Relaxed structures: amorphous SiO2/HfO2 with an oxide layer of 75% Cs and 25% Ac

Each slab has the added oxide between SiO2 below and HfO2 above. Learned potentials melted, quenched and relaxed it. DFT then relaxed only its middle, for up to 12 steps.

A slab (Ac2Cs6Hf24O102Si24), relaxed in r2SCAN:
158
Lattice="10.5 0 0 0 10.5 0 0 0 31" pbc="T T F"
O 3.448 8.718 5.461
O 0.634 7.739 5.616
O 6.03 9.548 5.591
O 8.596 8.468 5.95
O 4.009 0.845 6.058
O 7.993 0.663 6.223
Si 2.166 7.961 6.187
Si 4.506 9.771 6.173
O 9.42 3.087 6.341
O 9.349 5.873 6.433
O 2.666 6.396 6.413
Si 7.485 9.611 6.364
O 3.148 3.468 6.525
Si 9.773 7.464 6.505
O 10.472 0.589 6.607
Si 9.185 1.55 6.901
Si 3.411 1.947 7.12
Si 9.834 4.478 7.146
Si 2.521 4.906 7.121
O 0.948 4.583 7.295
O 1.863 9.152 7.301
Si 1.078 0.036 7.663
O 2.069 1.305 7.778
O 4.611 9.432 7.77
O 7.209 9.273 7.927
O 10.144 7.732 8.082
O 4.399 2.02 8.418
O 8.902 1.745 8.501
O 3.348 5.159 8.479
O 9.188 4.302 8.635
Si 5.838 8.989 8.725
O 0.243 10.16 9.003
O 5.655 7.423 9.113
Si 9.17 2.983 9.515
Si 10.491 7.464 9.647
O 1.6 7.807 9.755
Si 4.112 2.005 10.049
Si 3.862 4.953 9.986
O 5.634 9.715 10.142
O 0.093 2.867 10.318
O 5.436 5.158 10.256
O 3.48 3.449 10.424
Si 6.292 6.566 10.369
O 10.396 6.077 10.471
Si 10.237 10.063 10.52
O 3.087 0.863 10.604
O 7.792 6.333 10.603
O 9.704 8.547 10.592
O 8.041 2.873 10.679
O 8.968 0.435 11.036
O 5.416 1.803 11.011
O 3.148 6.009 10.966
Si 2.401 7.428 11.108
O 3.42 8.647 11.415
Si 5.006 8.942 11.446
O 0.907 10.324 11.601
O 5.709 7.502 11.68
Si 8.465 1.765 11.799
Si 0.43 3.099 11.908
Si 2.186 0.752 11.969
Si 0.091 6.105 12.125
O 1.719 2.263 12.305
O 1.367 7.171 12.334
O 0.71 4.594 12.368
Si 5.668 1.143 12.48
O 5.426 10.03 12.565
O 9.627 2.459 12.695
O 7.254 1.406 12.783
Cs 7.208 4.775 13.167
O 9.479 6.405 13.17
Cs 7.994 8.671 13.232
O 2.838 0.228 13.328
O 4.846 1.822 13.666
Cs 3.106 4.823 14.341
Si 3.677 0.988 14.6
Cs 0.77 8.941 14.823
O 2.857 2.13 15.316
O 4.353 10.309 15.446
O 2.73 7.641 16.166
O 1.816 10.297 17.038
Hf 3.451 9.328 17.102
Cs 7.218 1.29 17.462
Ac 2.366 2.113 17.844
O 0.724 4.048 18.039
O 4.129 4.136 18.014
Ac 2.466 5.945 18.001
O 4.233 0.448 18.317
Cs 9.467 7.76 18.468
O 3.883 7.958 18.559
O 8.681 5.337 19.571
O 8.327 10.03 19.611
O 6.151 2.377 19.803
O 8.899 2.402 19.803
Hf 10.196 4.145 19.844
O 6.095 5.947 19.796
O 0.884 5.971 19.846
O 0.922 2.086 19.883
Hf 5.009 4.154 19.855
O 0.69 9.658 19.864
O 5.713 9.378 20.109
Hf 9.836 0.641 20.323
Hf 4.837 0.764 20.25
Hf 4.837 7.505 20.308
O 3.627 2.678 20.365
O 3.587 5.577 20.371
O 8.394 7.682 21.225
O 3.159 0.367 21.267
Hf 7.61 5.84 21.302
O 3.133 7.862 21.305
Hf 7.379 9.394 21.389
Hf 2.051 2.201 21.508
Hf 7.518 2.497 21.479
Hf 1.929 6.099 21.497
Hf 1.759 9.338 21.466
O 1.105 4.105 21.73
O 6.052 4.128 21.794
O 8.707 4.125 21.766
O 8.56 0.668 21.864
O 6.016 0.75 21.926
O 0.71 0.657 22.006
O 0.721 7.647 22.017
O 5.979 7.603 21.976
O 1.941 2.407 23.598
O 7.19 2.397 23.599
O 1.943 5.895 23.593
O 7.192 5.899 23.596
O 1.943 9.398 23.597
O 7.193 9.393 23.598
O 4.665 2.396 23.791
O 9.913 2.401 23.789
O 4.667 5.896 23.789
O 9.916 5.899 23.785
O 4.667 9.395 23.789
O 9.918 9.402 23.791
Hf 5.782 0.646 24.082
Hf 0.531 0.652 24.081
Hf 5.782 4.148 24.081
Hf 0.534 4.15 24.079
Hf 0.534 7.647 24.076
Hf 5.785 7.646 24.082
Hf 3.197 2.398 25.18
Hf 8.447 2.398 25.182
Hf 3.198 5.896 25.177
Hf 8.45 5.897 25.179
Hf 3.198 9.395 25.179
Hf 8.448 9.396 25.18
O 1.906 7.647 25.548
O 4.344 0.644 25.604
O 7.154 0.647 25.552
O 9.595 0.649 25.607
O 1.904 0.653 25.551
O 4.347 4.146 25.605
O 9.598 4.148 25.605
O 1.905 4.154 25.554
O 7.157 4.15 25.552
O 4.347 7.645 25.605
O 7.157 7.648 25.555
O 9.598 7.646 25.601

A slab (Ac2Cs6Hf24O102Si24), relaxed in r2SCAN:
158
Lattice="10.5 0 0 0 10.5 0 0 0 30" pbc="T T F"
O 0.962 0.732 5.146
O 6.463 9.793 5.092
O 8.982 10.395 5.153
O 8.366 7.775 5.33
O 3.79 0.089 5.374
O 9.45 2.54 5.394
O 7.145 3.904 5.473
O 9.337 5.275 5.703
Si 7.912 9.303 5.671
Si 9.97 1.032 5.753
O 4.889 5.607 5.776
O 4.597 8.189 5.82
Si 5.062 9.721 5.93
Si 2.286 0.317 6.01
O 4.737 3.018 6.016
Si 8.681 3.822 6.041
Si 5.747 4.28 6.208
Si 9.066 6.73 6.385
Si 4.341 6.861 6.681
O 0.046 7.358 6.715
O 1.889 9.407 6.721
O 2.49 1.681 6.883
O 2.732 6.909 7.026
Si 3.699 2.698 7.206
Si 1.471 7.931 7.279
O 7.829 9.237 7.305
O 9.979 0.842 7.369
O 5.452 10.163 7.469
O 8.011 6.479 7.644
O 8.748 3.639 7.661
O 3.157 4.156 7.746
O 6.177 4.528 7.759
O 5.326 6.929 7.991
O 4.516 2.015 8.425
O 0.675 4.201 8.385
Si 6.609 5.971 8.365
Si 6.807 9.943 8.359
O 1.137 8.089 8.824
Si 9.496 0.66 8.898
Si 9.769 3.586 8.917
O 7.853 0.548 8.979
Si 2.159 4.295 9.006
O 9.908 2.074 9.552
O 2.387 5.757 9.651
O 5.994 9.415 9.682
O 2.442 2.885 9.84
O 10.212 9.994 9.804
Si 3.756 1.873 9.88
O 6.952 6.194 9.945
O 3.548 0.247 9.955
Si 0.105 8.392 10.03
O 9.232 4.421 10.149
O 9.22 7.606 10.107
O 3.672 8.077 10.2
Si 4.509 9.462 10.404
Si 2.558 7.007 10.701
Si 7.983 6.962 11.04
O 4.5 2.393 11.227
O 1.181 7.859 11.185
Si 9.582 4.548 11.763
O 0.713 4.854 11.795
Cs 7.225 1.514 11.902
O 4.801 9.734 11.944
O 8.689 5.88 12.05
O 3.019 6.185 12.029
O 7.33 8.058 11.974
Cs 0.725 1.089 12.517
O 9.254 3.293 12.642
Si 1.994 5.098 12.761
Si 4.12 2.653 12.852
O 2.786 3.669 12.962
O 3.639 1.141 13.355
Si 4.133 10.021 13.416
O 5.344 3.211 13.644
O 2.75 9.163 13.562
O 10.196 8.96 13.687
O 1.56 5.911 14.08
Hf 1.26 7.999 14.17
Ac 7.823 8.924 14.247
O 5.267 9.684 14.454
Cs 5.24 6.079 14.55
O 8.464 6.858 15.231
Cs 8.231 3.361 15.387
O 7.506 0.493 15.761
O 1.372 8.053 16.091
Cs 4.443 1.548 16.314
O 1.114 0.332 17.05
O 6.918 5.337 17.134
Hf 8.185 6.91 17.103
O 6.743 8.271 17.124
O 9.214 9.055 17.089
Cs 1.622 5.188 17.191
Hf 7.573 10.232 17.495
Hf 0.661 8.889 17.736
Hf 0.435 1.547 18.438
O 10.025 3.355 18.367
O 4.402 3.769 18.437
O 9.861 6.993 18.392
O 5.578 10.178 18.438
O 8.767 0.926 18.608
O 4.632 6.753 18.645
Hf 5.919 4.98 18.842
O 2.162 8.122 19.084
Hf 5.919 8.304 19.101
O 2.139 2.167 19.275
O 7.214 6.632 19.436
O 0.52 10.271 19.415
O 7.23 3.706 19.599
O 7.767 9.076 19.703
Ac 3.304 10.495 19.899
Hf 9.05 3.487 20.107
O 2.233 5.153 20.082
Hf 3.459 3.498 20.19
Hf 3.269 6.79 20.185
Hf 9.001 7.019 20.224
Hf 9.191 10.349 20.328
O 9.937 1.762 20.743
O 4.781 5.165 20.731
O 9.772 5.242 20.723
O 4.654 8.524 20.689
O 4.502 1.83 20.777
O 10.049 8.586 20.852
O 3.462 3.437 22.41
O 8.715 3.449 22.39
O 3.464 6.935 22.403
O 8.717 6.947 22.387
O 3.461 10.448 22.404
O 8.714 10.454 22.389
O 0.74 3.448 22.602
O 5.987 3.447 22.593
O 5.988 6.946 22.583
O 0.743 6.95 22.594
O 0.739 10.45 22.599
O 5.985 10.449 22.587
Hf 4.867 1.697 22.889
Hf 10.124 1.7 22.881
Hf 4.87 5.196 22.888
Hf 10.125 5.2 22.877
Hf 4.872 8.696 22.881
Hf 10.127 8.699 22.878
Hf 2.205 3.444 23.994
Hf 7.459 3.45 23.974
Hf 2.207 6.945 23.988
Hf 7.458 6.949 23.969
Hf 2.207 10.445 23.99
Hf 7.455 10.45 23.972
O 8.746 1.703 24.346
O 8.747 5.203 24.341
O 8.746 8.7 24.339
O 1.055 1.697 24.418
O 3.498 1.69 24.367
O 6.307 1.699 24.409
O 1.054 5.2 24.415
O 3.497 5.194 24.363
O 6.307 5.203 24.409
O 1.056 8.697 24.416
O 3.498 8.691 24.351
O 6.307 8.699 24.402

A slab (Ac2Cs6Hf24O102Si24), relaxed in r2SCAN:
158
Lattice="10.5 0 0 0 10.5 0 0 0 30" pbc="T T F"
O 3.967 4.629 5.047
O 3.258 1.998 5.282
O 1.226 3.705 5.338
O 4.621 7.228 5.38
Si 2.859 3.557 5.642
O 6.643 5.344 5.71
Si 5.016 5.669 5.794
O 6.356 9.007 6.044
O 9.648 1.973 6.111
O 9.304 4.615 6.09
O 8.404 7.239 6.148
O 3.869 9.921 6.099
Si 10.417 3.417 6.321
Si 4.815 8.59 6.314
O 8.76 9.915 6.271
Si 3.644 0.997 6.529
Si 8.084 5.656 6.475
Si 7.81 8.662 6.676
Si 8.967 0.831 7.059
O 5.014 1.647 7.118
O 2.965 3.715 7.253
O 4.716 5.544 7.372
O 7.546 1.38 7.617
O 2.458 1.23 7.671
O 0.539 3.223 7.839
O 4.599 8.04 7.843
O 2.336 6.853 8.027
O 8.011 5.58 8.103
Si 2.073 2.758 8.206
Si 6.07 1.26 8.265
Si 3.93 6.607 8.27
O 7.625 8.585 8.31
O 9.85 0.458 8.354
O 5.637 10.237 8.633
O 10.43 6.488 8.827
O 0.984 8.976 8.919
Si 1.223 7.394 9.075
Si 9.083 5.761 9.281
Si 6.545 9.088 9.431
O 5.949 2.13 9.611
Si 0.089 10.224 9.606
O 2.587 3.059 9.683
O 4.012 5.973 9.745
O 9.573 4.387 9.974
O 5.674 7.976 10.247
O 8.327 6.681 10.348
O 0.914 0.929 10.355
O 1.812 7.183 10.588
O 7.299 9.83 10.642
O 9.713 9.63 10.838
Si 3.07 6.268 11.025
Si 6.123 2.725 11.112
O 7.4 3.718 11.097
Si 3 3.404 11.196
Cs 3.787 10.431 11.299
O 4.607 3.295 11.443
Si 8.999 3.884 11.403
O 2.53 4.885 11.631
Si 8.392 9.499 11.823
Si 0.705 1.548 11.916
O 9.929 2.657 11.886
Si 8.145 6.532 11.937
Si 5.537 7.577 11.876
O 2.139 2.42 12.141
O 3.998 7.014 12.085
O 6.562 6.333 12.23
O 6.515 1.725 12.263
O 8.988 5.206 12.428
O 8.601 7.984 12.489
O 5.704 8.783 12.827
O 0.68 0.467 13.022
O 7.952 10.375 13.099
Si 6.659 0.848 13.665
O 5.12 0.6 14.033
Cs 3.168 8.725 14.491
O 7.383 1.449 14.987
Ac 3.588 2.499 15.166
Cs 6.95 8.297 15.436
Cs 7.533 4.654 15.46
Cs 10.441 0.899 15.776
O 2.693 0.401 16.111
O 4.85 4.058 16.107
O 1.861 3.314 16.884
O 5.276 1.397 17.014
Hf 7.342 1.245 17.078
Cs 1.508 6.4 17.149
O 4.74 8.898 17.149
O 8.499 2.803 17.21
O 8.175 9.971 17.509
Hf 3.87 0.138 17.588
Ac 4.906 3.611 18.539
O 3.007 1.66 18.824
Hf 1.407 3.099 18.765
O 7.083 4.631 18.848
O 3.76 6.652 18.793
O 6.803 7.245 18.873
O 9.829 7.454 18.864
O 6.972 1.928 19.002
O 10.264 1.866 18.976
O 10.427 4.57 19.119
Hf 4.98 8.192 19.075
Hf 8.26 8.668 19.184
Hf 8.629 3.388 19.294
O 3.701 9.73 19.454
O 2.69 4.349 19.613
O 6.36 9.67 19.68
Hf 10.11 6.22 20.443
Hf 6.83 5.878 20.528
O 8.72 10.122 20.474
Hf 6.841 0.806 20.644
Hf 3.371 5.928 20.619
O 1.355 10.075 20.614
Hf 3.018 0.71 20.653
Hf 10.347 0.772 20.667
O 5.128 4.82 20.709
O 8.57 4.849 20.831
O 4.975 1.626 20.984
O 1.504 2.148 21.041
O 1.492 6.805 20.96
O 4.983 7.393 21.039
O 8.416 7.408 21.029
O 8.511 2.146 21.054
O 3.249 0.901 22.721
O 6.746 0.903 22.719
O 10.244 0.901 22.716
O 3.249 6.152 22.72
O 6.742 6.152 22.721
O 10.247 6.151 22.717
O 3.25 3.428 22.912
O 6.743 3.429 22.914
O 10.248 3.426 22.912
O 3.249 8.678 22.913
O 6.745 8.68 22.911
O 10.247 8.678 22.912
Hf 1.499 2.313 23.2
Hf 4.996 2.311 23.204
Hf 8.496 2.313 23.201
Hf 1.497 7.564 23.198
Hf 4.997 7.561 23.202
Hf 8.496 7.564 23.201
Hf 3.249 4.898 24.303
Hf 6.746 4.897 24.305
Hf 10.248 4.898 24.3
Hf 3.249 10.147 24.304
Hf 6.748 10.149 24.303
Hf 10.248 10.151 24.301
O 1.493 0.944 24.674
O 5.001 0.942 24.679
O 8.499 0.943 24.676
O 4.995 3.748 24.735
O 8.496 3.748 24.727
O 1.5 3.75 24.727
O 1.494 6.192 24.67
O 4.997 6.191 24.677
O 8.499 6.189 24.671
O 1.5 9.002 24.725
O 4.998 8.999 24.73
O 8.496 9 24.727

A slab (Ac2Cs6Hf24O102Si24), relaxed in r2SCAN:
158
Lattice="10.5 0 0 0 10.5 0 0 0 31" pbc="T T F"
O 2.502 4.258 5.373
O 5.231 5.897 5.595
O 10.445 3.09 5.791
Si 3.899 4.96 6.022
O 7.493 2.953 6.216
O 4.702 3.563 6.35
O 7.966 6.501 6.252
Si 1.437 3.488 6.386
Si 9.06 3.06 6.731
Si 6.396 6.218 6.739
O 0.376 6.528 6.764
O 2.119 2.193 7.05
O 3.147 6.063 6.995
Si 6.14 3.351 7.099
Si 9.309 6.097 7.134
O 9.16 4.525 7.376
O 5.918 7.503 7.595
O 1.319 4.409 7.746
O 6.425 4.864 7.676
Si 1.668 5.991 7.685
O 9.197 1.808 7.765
O 5.834 2.175 8.169
O 5.696 10.062 8.333
O 3.481 0.656 8.415
Si 2.323 1.757 8.602
O 9.209 6.753 8.583
Si 5.029 0.92 8.833
Si 6.169 8.598 8.754
O 7.749 8.847 8.945
O 0.892 1.212 9.124
Si 9.854 1.72 9.247
O 1.892 6.64 9.165
O 9.973 3.256 9.74
O 2.889 2.725 9.792
Si 8.675 7.765 9.757
O 8.891 0.835 10.141
O 5.63 8.183 10.232
O 4.937 1.184 10.441
Si 2.158 6.149 10.692
O 3.59 5.395 10.776
O 7.977 6.737 10.789
O 9.437 8.836 10.766
Si 3.697 2.068 11.065
Si 10.304 3.958 11.13
O 0.894 5.163 11.072
O 6.194 4.929 11.266
Si 8.709 10.222 11.298
O 7.08 10.046 11.522
O 2.312 7.485 11.584
O 8.896 4.522 11.696
Si 5.969 8.824 11.711
Si 4.673 4.801 11.821
Si 7.612 5.513 11.779
O 4.397 3.215 11.939
O 2.74 1.243 12.025
O 0.217 2.825 12.21
O 4.461 9.127 12.25
O 9.354 0.433 12.62
Si 3.047 8.409 12.707
O 6.705 7.953 12.821
O 2.019 9.564 13.127
Si 10.123 1.737 13.323
O 4.557 5.405 13.296
O 7.495 5.685 13.401
Si 2.428 0.612 13.524
Cs 6.182 1.773 13.779
O 1.95 5.261 13.844
O 9.323 7.325 13.813
O 0.97 1.183 14.041
Si 7.714 7.284 13.967
O 3.314 7.536 14.039
O 9.212 2.552 14.34
Si 3.337 5.899 14.305
Ac 10.195 5.028 14.377
O 3.57 0.745 14.584
O 7.19 7.659 15.393
O 3.748 5.699 15.826
Cs 0.169 8.839 15.786
Cs 4.849 9.027 16.217
O 0.308 5.52 16.588
Cs 6.502 5.323 16.867
Cs 7.949 1.288 17.29
O 4.97 2.724 18.081
Ac 3.041 5.626 18.084
Cs 2.154 1.547 18.245
O 8.754 4.298 18.221
Hf 9.985 5.925 18.308
O 8.865 7.578 18.314
O 1.267 7.18 18.534
O 4.714 7.212 18.634
O 9.999 1.919 19.68
O 7.186 1.917 19.889
Hf 5.311 2.936 19.913
O 0.051 4.748 19.93
O 6.837 9.628 19.862
O 0.004 9.695 19.872
O 3.61 4.171 19.995
O 3.353 9.252 20.046
Hf 8.748 3.483 20.078
O 6.764 4.43 20.059
Hf 8.66 8.529 20.058
Hf 5.361 8.128 20.261
Hf 1.447 8.264 20.251
O 7.25 7.214 20.765
O 10.092 7.307 20.885
O 4.953 1.201 21.103
O 2.043 6.415 21.071
Hf 10.31 0.848 21.288
O 1.8 1.029 21.314
Hf 7.011 0.678 21.427
O 4.931 6.451 21.401
Hf 3.421 5.062 21.744
Hf 6.729 5.479 21.744
O 8.676 9.974 21.713
Hf 3.386 10.393 21.749
O 8.732 4.858 21.804
Hf 0.213 5.526 21.757
O 8.676 2.168 21.887
O 5.221 3.916 22.082
O 1.655 4.077 22.138
O 1.807 8.947 22.114
O 5.151 9.166 22.057
O 3.437 1.751 23.609
O 6.939 1.754 23.607
O 10.44 1.751 23.608
O 3.439 7.002 23.611
O 6.942 7.003 23.61
O 10.441 7.002 23.61
O 3.444 4.278 23.804
O 6.945 4.28 23.802
O 10.446 4.279 23.805
O 3.443 9.527 23.805
O 6.944 9.529 23.802
O 10.444 9.527 23.804
Hf 1.694 3.163 24.094
Hf 5.194 3.165 24.092
Hf 8.694 3.165 24.092
Hf 1.693 8.414 24.096
Hf 5.193 8.415 24.093
Hf 8.693 8.415 24.095
Hf 3.444 0.501 25.193
Hf 6.945 0.501 25.191
Hf 10.444 0.5 25.192
Hf 3.446 5.748 25.195
Hf 6.946 5.75 25.194
Hf 10.446 5.75 25.195
O 1.69 1.793 25.567
O 5.191 1.795 25.563
O 8.691 1.795 25.564
O 1.697 4.602 25.619
O 5.197 4.603 25.618
O 8.695 4.603 25.618
O 1.691 7.043 25.57
O 5.192 7.044 25.566
O 8.694 7.044 25.568
O 1.695 9.852 25.619
O 5.196 9.853 25.617
O 8.694 9.853 25.618

A slab (Ac2Cs6Hf24O102Si24), relaxed in r2SCAN:
158
Lattice="10.5 0 0 0 10.5 0 0 0 30" pbc="T T F"
O 4.016 4.548 5.162
O 9.2 5.596 5.233
O 5.059 8.904 5.242
O 1.372 5.433 5.281
O 3.246 7.139 5.341
O 6.581 5.103 5.368
O 7.426 7.683 5.407
O 5.934 2.507 5.525
O 7.062 10.428 5.48
O 8.515 2.015 5.629
O 2.529 9.743 5.62
Si 2.9 5.617 5.749
O 0.161 3.307 5.801
Si 5.436 4.038 5.833
Si 7.759 6.128 5.816
O 0.315 0.647 5.931
Si 3.629 8.592 5.913
Si 6.535 8.962 5.908
Si 0.003 4.905 5.955
Si 7.073 1.446 6.059
Si 9.963 1.967 6.331
Si 1.467 10.311 6.704
O 5.168 4.098 7.448
O 2.956 5.472 7.374
O 7.894 6.068 7.427
O 0.84 8.974 7.423
O 3.792 8.636 7.549
O 6.391 8.9 7.547
O 10.377 5.223 7.553
O 7.075 1.338 7.678
O 2.117 0.875 7.778
O 5.305 6.587 7.908
O 9.82 1.981 7.951
Si 4.356 5.309 8.172
O 4.625 1.343 8.257
Si 5.158 8.145 8.29
Si 9.157 5.873 8.406
Si 10.451 8.736 8.778
O 9.374 9.943 8.764
Si 6.098 1.601 8.914
O 9.699 7.296 8.913
Si 3.165 1.207 8.982
Si 9.883 0.935 9.236
O 6.516 3.057 9.563
O 8.637 4.904 9.622
O 4.035 5.289 9.741
O 5.096 8.303 9.863
O 0.778 0.722 9.996
O 3.101 2.54 9.978
O 3.139 10.482 10.021
O 6.169 0.508 10.098
O 0.885 8.695 10.091
O 8.775 1.481 10.267
Si 7.427 4.099 10.419
Cs 1.152 5.423 10.795
Si 1.802 9.882 10.81
O 6.379 5.198 10.988
Si 4.788 5.354 11.197
Si 4.441 8.362 11.348
O 2.882 8.637 11.462
Si 3.453 2.602 11.6
Si 5.855 0.501 11.684
O 8.085 3.404 11.726
Si 8.563 1.838 11.83
O 4.019 4.125 11.947
O 4.587 6.798 11.912
O 4.669 1.583 11.994
O 5.387 9.488 12.119
O 1.326 10.388 12.297
O 7.29 0.932 12.384
O 2.078 2.395 12.423
O 9.934 1.741 12.638
Si 0.981 1.286 13.081
Cs 1.659 7.782 14.011
Cs 7.879 9.12 14.497
O 1.062 1.207 14.627
Cs 1.057 4.388 16.091
O 9.375 0.126 16.181
O 2.897 6.615 16.201
O 6.298 0.593 16.314
O 0.098 7.557 16.267
O 2.343 9.548 16.267
Cs 5.777 3.524 16.538
Hf 0.853 0.428 16.656
O 2.575 1.606 17.204
Cs 5.604 7.067 17.276
Hf 1.861 7.784 17.301
Hf 7.936 0.628 17.44
Ac 4.295 0.06 17.587
O 0.224 1.993 17.746
O 8.019 2.572 17.863
O 7.431 9.26 18.114
Ac 9.173 7.372 18.23
O 0.66 9.657 18.384
O 7.666 5.352 18.522
O 3.413 3.958 18.599
O 3.563 8.356 18.584
O 0.927 6.716 18.781
Hf 1.921 2.544 18.948
O 0.389 4.048 19.035
Hf 9.357 2.599 19.337
O 8.769 0.59 19.47
O 6.024 0.683 19.525
O 3.316 1.149 19.766
O 7.287 7.601 19.997
O 0.589 1.549 20.228
Hf 7.342 9.556 20.164
O 5.17 6.205 20.264
Hf 0.374 10.106 20.347
Hf 3.919 4.632 20.371
Hf 0.703 5.458 20.406
Hf 7.506 5.657 20.425
O 9.407 6.281 20.511
Hf 3.767 7.851 20.457
O 2.591 6.252 20.657
Hf 4.768 1.123 20.949
O 5.303 3.185 20.949
O 2.133 3.717 20.948
O 8.798 3.714 20.902
O 9.225 9.087 20.944
O 2.086 9.016 20.969
O 5.353 9.203 20.986
O 0.336 5.034 22.591
O 3.836 5.034 22.593
O 7.338 5.035 22.592
O 0.334 10.286 22.607
O 3.835 10.287 22.604
O 7.338 10.285 22.602
O 0.334 2.507 22.793
O 3.836 2.506 22.791
O 7.333 2.507 22.793
O 0.336 7.759 22.797
O 3.836 7.76 22.797
O 7.335 7.759 22.796
Hf 2.086 3.62 23.074
Hf 5.585 3.62 23.076
Hf 9.084 3.621 23.074
Hf 2.086 8.874 23.089
Hf 5.586 8.872 23.087
Hf 9.085 8.873 23.088
Hf 0.334 1.039 24.188
Hf 3.835 1.037 24.186
Hf 7.335 1.035 24.186
Hf 0.335 6.281 24.179
Hf 3.835 6.282 24.179
Hf 7.335 6.282 24.179
O 2.085 4.986 24.549
O 5.586 4.986 24.549
O 9.088 4.987 24.549
O 2.085 2.182 24.603
O 5.583 2.18 24.607
O 9.083 2.182 24.605
O 2.085 7.426 24.608
O 5.584 7.426 24.609
O 9.083 7.427 24.607
O 2.086 10.24 24.564
O 5.589 10.238 24.561
O 9.083 10.24 24.563

A slab (Ac2Cs6Hf24O102Si24), relaxed in r2SCAN:
158
Lattice="10.5 0 0 0 10.5 0 0 0 31" pbc="T T F"
O 6.726 3.791 5.482
O 4.233 2.712 5.552
O 1.91 1.123 5.941
O 9.252 4.657 5.978
O 4.84 5.424 6.146
Si 5.255 3.833 6.167
O 0.233 6.815 6.295
O 0.331 9.541 6.317
Si 3.357 1.663 6.468
Si 7.985 3.82 6.51
O 4.16 0.255 6.696
O 8.288 2.269 6.828
O 8.543 8.26 6.771
Si 10.364 5.351 6.933
Si 10.164 8.204 6.93
Si 1.011 0.326 7.043
O 1.026 4.237 7.076
O 6.202 9.382 7.17
O 4.175 7.852 7.302
Si 4.406 6.244 7.512
Si 4.647 9.438 7.549
O 10.489 1.35 7.748
O 2.946 2.609 7.749
O 5.408 3.419 7.764
Si 7.622 9.087 7.823
O 7.623 4.59 7.9
O 3.037 5.492 7.902
Si 8.918 1.454 8.067
Si 2.288 4.052 8.077
O 8.337 10.475 8.16
O 1.908 10.267 8.267
O 9.9 5.67 8.466
O 10.433 8.205 8.544
O 5.475 5.844 8.72
Si 6.268 4.406 8.753
O 4.267 9.809 9.09
O 7.386 8.302 9.209
O 8.599 2.178 9.464
Si 10.288 6.881 9.472
Si 2.789 10.361 9.59
O 2.042 3.862 9.672
O 3.008 1.376 10.069
O 6.012 4.218 10.339
O 1.181 6.603 10.251
O 9.082 6.905 10.556
Si 2.066 2.565 10.678
O 3.846 6.36 10.669
Si 7.667 7.692 10.701
O 2.099 9.521 10.728
O 0.547 2.068 10.807
Si 9.399 2.12 10.979
Cs 5.959 1.054 11.091
Si 5.252 5.579 11.065
O 6.456 6.69 11.194
O 8.995 0.583 11.377
Si 2.359 6.492 11.365
O 7.857 8.827 11.825
O 8.883 3.261 11.903
O 2.929 2.883 12.009
O 10.483 9.07 12.265
Si 1.623 9.25 12.285
O 4.759 4.807 12.422
O 2.146 5.231 12.361
O 2.237 7.714 12.409
Si 9.041 9.865 12.473
Si 3.285 4.19 12.927
O 2.221 10.164 13.391
Cs 10.051 6.117 13.654
Cs 7.034 3.533 13.875
O 8.705 10.284 13.941
O 3.299 3.889 14.462
Cs 4.59 8.512 14.51
O 5.532 5.935 15.214
Cs 0.546 10.197 15.739
O 8.222 5.564 15.826
Si 6.717 6 16.284
O 2.896 7.066 16.431
Ac 3.852 4.778 16.71
O 7.096 7.461 16.951
Cs 8.376 2.427 17.062
O 0.272 7.467 17.069
O 6.221 4.922 17.468
Si 1.759 6.903 17.548
Hf 9.004 6.517 17.678
O 9.677 4.776 17.866
O 1.742 5.301 17.905
O 2.164 7.528 19.019
Ac 5.896 8.485 19.035
O 4.579 6.345 19.152
O 4.562 0.044 19.252
O 7.223 0.086 19.322
O 4.63 3.243 19.26
O 7.566 6.434 19.309
O 9.851 2.834 19.41
O 1.845 2.98 19.432
Hf 0.475 4.579 19.445
O 9.887 10.194 19.385
O 7.15 3.141 19.504
O 10.123 6.8 19.489
O 1.881 10.264 19.523
Hf 5.96 4.888 19.688
Hf 5.809 1.527 19.865
Hf 0.61 8.608 19.914
Hf 0.596 1.341 20.002
Hf 3.332 6.688 20.821
Hf 3.265 3.275 20.913
O 4.343 8.439 20.943
Hf 3.352 10.223 20.922
Hf 8.423 10.178 20.947
Hf 8.517 3.127 21.003
O 9.659 4.835 21.037
Hf 8.623 6.684 21.032
O 1.9 5.067 21.079
O 4.464 4.945 21.204
O 4.404 1.543 21.297
O 7.186 8.43 21.27
O 9.669 8.491 21.315
O 9.642 1.358 21.395
O 7.148 4.972 21.412
O 1.878 8.411 21.44
O 7.098 1.438 21.469
O 1.914 1.464 21.489
O 3.029 3.208 23.08
O 8.279 3.21 23.079
O 3.027 6.698 23.081
O 8.278 6.701 23.081
O 3.025 10.199 23.077
O 8.275 10.204 23.075
O 0.5 3.202 23.273
O 5.752 3.201 23.279
O 0.499 6.701 23.277
O 5.749 6.699 23.28
O 0.498 10.202 23.267
O 5.747 10.197 23.273
Hf 6.861 1.448 23.561
Hf 1.613 1.452 23.559
Hf 1.616 4.951 23.563
Hf 6.866 4.95 23.567
Hf 6.861 8.448 23.563
Hf 1.612 8.451 23.56
Hf 4.277 3.198 24.667
Hf 9.527 3.2 24.663
Hf 4.276 6.696 24.668
Hf 9.527 6.701 24.666
Hf 4.274 10.195 24.664
Hf 9.526 10.201 24.659
O 2.979 1.452 25.033
O 8.23 1.454 25.032
O 2.982 4.951 25.041
O 8.233 4.954 25.042
O 2.978 8.448 25.036
O 8.231 8.455 25.034
O 0.171 1.448 25.084
O 5.419 1.443 25.086
O 0.175 4.949 25.087
O 5.425 4.946 25.093
O 5.42 8.448 25.091
O 0.171 8.454 25.085
